Relaxed crystal structures

Li2Cr3NbO8 (P63mc), relaxed in r2SCAN+U:
{"group": "P6_3mc", "cell": {"a": 5.86, "c": 9.502}, "sites": [["Li", "2a", 0, 0, 0], ["Li", "2b", "1/3", "2/3", 0.0909], ["Cr", "6c", 0.1707, 0.8293, 0.7773], ["Nb", "2b", "1/3", "2/3", 0.4998], ["O", "2a", 0, 0, 0.1848], ["O", "2b", "1/3", "2/3", 0.8865], ["O", "6c", 0.1666, 0.8334, 0.3982], ["O", "6c", 0.4809, 0.5191, 0.6512]]}

Li2CrO3 (C2/m), relaxed in r2SCAN+U:
{"group": "C2/m", "cell": {"a": 5.012, "b": 8.486, "c": 5.037, "beta": 110.58}, "sites": [["Cr", "4g", 0, 0.172, 0], ["Li", "2b", 0, 0.5, 0], ["Li", "2c", 0, 0, 0.5], ["Li", "4h", 0, 0.6575, 0.5], ["O", "4i", 0.2189, 0, 0.2266], ["O", "8j", 0.2505, 0.3185, 0.2262]]}

Li2CrO3 (C2/c), relaxed in r2SCAN+U:
{"group": "C2/c", "cell": {"a": 10.025, "b": 5.742, "c": 5.269, "beta": 128.56}, "sites": [["Cr", "4e", 0, 0.086, 0.25], ["O", "4e", 0, 0.3884, 0.25], ["O", "8f", 0.1496, 0.932, 0.231], ["Li", "8f", 0.3394, 0.0793, 0.2555]]}

Li2CrO3 (Cmc21), relaxed in r2SCAN+U:
{"group": "Cmc2_1", "cell": {"a": 9.441, "b": 5.515, "c": 4.87}, "sites": [["Li", "8b", 0.1708, 0.3362, 0.005], ["Cr", "4a", 0, 0.1774, 0.5018], ["O", "8b", 0.1529, 0.3241, 0.406], ["O", "4a", 0, 0.1372, 0.878]]}

Li2CrO3 (P6122), relaxed in r2SCAN+U:
{"group": "P6_122", "cell": {"a": 5.773, "c": 12.323}, "sites": [["Cr", "6a", 0.3335, 0, 0], ["O", "6a", 0.6347, 0, 0], ["O", "12c", 0.3301, 0.3088, 0.0057], ["Li", "12c", 0.6611, 0.6742, 0.0018]]}

Li2CrO3 (Cmcm), relaxed in r2SCAN+U:
{"group": "Cmcm", "cell": {"a": 9.939, "b": 5.98, "c": 4.001}, "sites": [["Cr", "4c", 0, 0.1745, 0.25], ["O", "4c", 0, 0.8669, 0.25], ["O", "8g", 0.1503, 0.3215, 0.25], ["Li", "8g", 0.3246, 0.1531, 0.25]]}

Li2CrO3 (Ama2), relaxed in r2SCAN+U:
{"group": "Ama2", "cell": {"a": 8.085, "b": 10.205, "c": 5.754}, "sites": [["Cr", "4a", 0, 0, 0], ["Cr", "4b", 0.25, 0.1693, 0.8254], ["O", "4a", 0, 0, 0.3003], ["O", "8c", 0.0063, 0.1515, 0.8454], ["O", "4b", 0.25, 0.0102, 0.9782], ["O", "4b", 0.25, 0.3171, 0.9776], ["O", "4b", 0.25, 0.17, 0.523], ["Li", "8c", 0.0002, 0.3362, 0.9885], ["Li", "4b", 0.25, 0.8227, 0.8193], ["Li", "4b", 0.25, -0.002, 0.3505]]}

LiCr3O8 (C2/m), relaxed in r2SCAN+U:
{"group": "C2/m", "cell": {"a": 8.29, "b": 5.452, "c": 6.214, "beta": 88.87}, "sites": [["Cr", "2a", 0, 0, 0], ["Li", "2c", 0, 0, 0.5], ["Cr", "4i", 0.3567, 0, 0.2428], ["O", "4i", 0.2319, 0, 0.0426], ["O", "4i", 0.2576, 0, 0.4627], ["O", "8j", 0.9726, 0.2461, 0.2302]]}

Li2CrO3 (P2/c), relaxed in r2SCAN+U:
{"group": "P2/c", "cell": {"a": 5.188, "b": 5.83, "c": 7.713, "beta": 97.82}, "sites": [["Cr", "4g", 0.1798, 0.163, 0.0918], ["O", "2e", 0, 0.3122, 0.25], ["O", "2f", 0.5, 0.1619, 0.25], ["O", "4g", 0.1599, 0.8597, 0.0732], ["O", "4g", 0.3091, 0.3223, 0.9334], ["Li", "2f", 0.5, 0.8236, 0.25], ["Li", "2e", 0, 0.6687, 0.25], ["Li", "4g", 0.3419, 0.6599, 0.9244]]}

Li2CrO3 (P-1), relaxed in r2SCAN+U:
{"group": "P-1", "cell": {"a": 5.212, "b": 6.731, "c": 6.988, "alpha": 90.99, "beta": 90, "gamma": 71.05}, "sites": [["Cr", "2i", 0.8739, 0.1596, 0.1435], ["Cr", "2i", 0.2326, 0.3168, 0.4608], ["Li", "2i", 0.5506, 0.4776, 0.807], ["Li", "2i", 0.8922, 0.6449, 0.1397], ["Li", "2i", 0.2334, 0.8191, 0.4663], ["Li", "2i", 0.5405, 1.0023, 0.8089], ["O", "2i", 0.7954, 0.9487, 0.0266], ["O", "2i", 0.1013, 0.1145, 0.3536], ["O", "2i", 0.4164, 0.266, 0.6723], ["O", "2i", 0.79, 0.4002, 0.0336], ["O", "2i", 0.1145, 0.58, 0.3819], ["O", "2i", 0.4502, 0.7653, 0.7003]]}

Li2CrO3 (P-1), relaxed in r2SCAN+U:
{"group": "P-1", "cell": {"a": 5.241, "b": 9.989, "c": 7.016, "alpha": 90.59, "beta": 89.54, "gamma": 72.34}, "sites": [["Cr", "2i", 0.2256, 0.2135, 0.4746], ["Cr", "2i", 0.5377, 0.6615, 0.8135], ["Cr", "2i", 0.9001, 0.7672, 0.1269], ["Li", "2i", 0.9021, 0.0957, 0.1463], ["Li", "2i", 0.5616, 0.329, 0.7943], ["Li", "2i", 0.8821, 0.4384, 0.1468], ["Li", "2i", 0.2299, 0.5432, 0.4751], ["Li", "2i", 0.2114, 0.8855, 0.4684], ["Li", "2i", 0.5564, 0.9913, 0.8089], ["O", "2i", 0.7888, 0.9363, 0.0422], ["O", "2i", 0.131, 0.0759, 0.3744], ["O", "2i", 0.4157, 0.1851, 0.6884], ["O", "2i", 0.7753, 0.286, 0.025], ["O", "2i", 0.1334, 0.3813, 0.3624], ["O", "2i", 0.4552, 0.5232, 0.7053], ["O", "2i", 0.7708, 0.6317, 0.0177], ["O", "2i", 0.0824, 0.734, 0.3463], ["O", "2i", 0.4527, 0.8242, 0.6918]]}

Li2CrO3 (P-1), relaxed in r2SCAN+U:
{"group": "P-1", "cell": {"a": 5.222, "b": 5.816, "c": 11.915, "alpha": 75.74, "beta": 84.95, "gamma": 90.4}, "sites": [["Cr", "2i", 0.6471, 0.3065, 0.0619], ["Cr", "2i", 0.178, 0.2026, 0.2717], ["Cr", "2i", 0.5292, 0.525, 0.6129], ["Li", "2i", 0.8706, 0.8644, 0.9489], ["Li", "2i", 0.4189, 0.7533, 0.1639], ["Li", "2i", 0.9657, 0.6499, 0.3886], ["Li", "2i", 0.7566, 0.0794, 0.5001], ["Li", "2i", 0.3067, 0.98, 0.7156], ["Li", "2i", 0.0832, 0.403, 0.8339], ["O", "2i", 0.8279, 0.1981, 0.9574], ["O", "2i", 0.6356, 0.6171, 0.0479], ["O", "2i", 0.4118, 0.1064, 0.1676], ["O", "2i", 0.1917, 0.5031, 0.2832], ["O", "2i", 0.9948, 0.993, 0.3777], ["O", "2i", 0.7253, 0.4226, 0.5044], ["O", "2i", 0.5411, 0.8296, 0.6168], ["O", "2i", 0.3299, 0.3191, 0.7145], ["O", "2i", 0.0868, 0.7438, 0.8333]]}

Li2CrO3 (P21/m), relaxed in r2SCAN+U:
{"group": "P2_1/m", "cell": {"a": 5.792, "b": 12.238, "c": 5.843, "beta": 120.75}, "sites": [["Cr", "4f", 0.1685, 0.083, 0.0053], ["Cr", "2e", 0.1648, 0.25, 0.6634], ["O", "4f", 0.859, 0.0766, 0.0059], ["O", "4f", 0.1659, 0.0886, 0.6981], ["O", "4f", 0.4713, 0.0839, 0.3045], ["O", "2e", 0.1541, 0.25, 0.9735], ["O", "2e", 0.4684, 0.25, 0.6679], ["O", "2e", 0.8643, 0.25, 0.3587], ["Li", "4f", 0.495, 0.0839, 0.657], ["Li", "4f", 0.8244, 0.0851, 0.3336], ["Li", "2e", 0.8118, 0.25, 1.003], ["Li", "2e", 0.5147, 0.25, 0.3544]]}
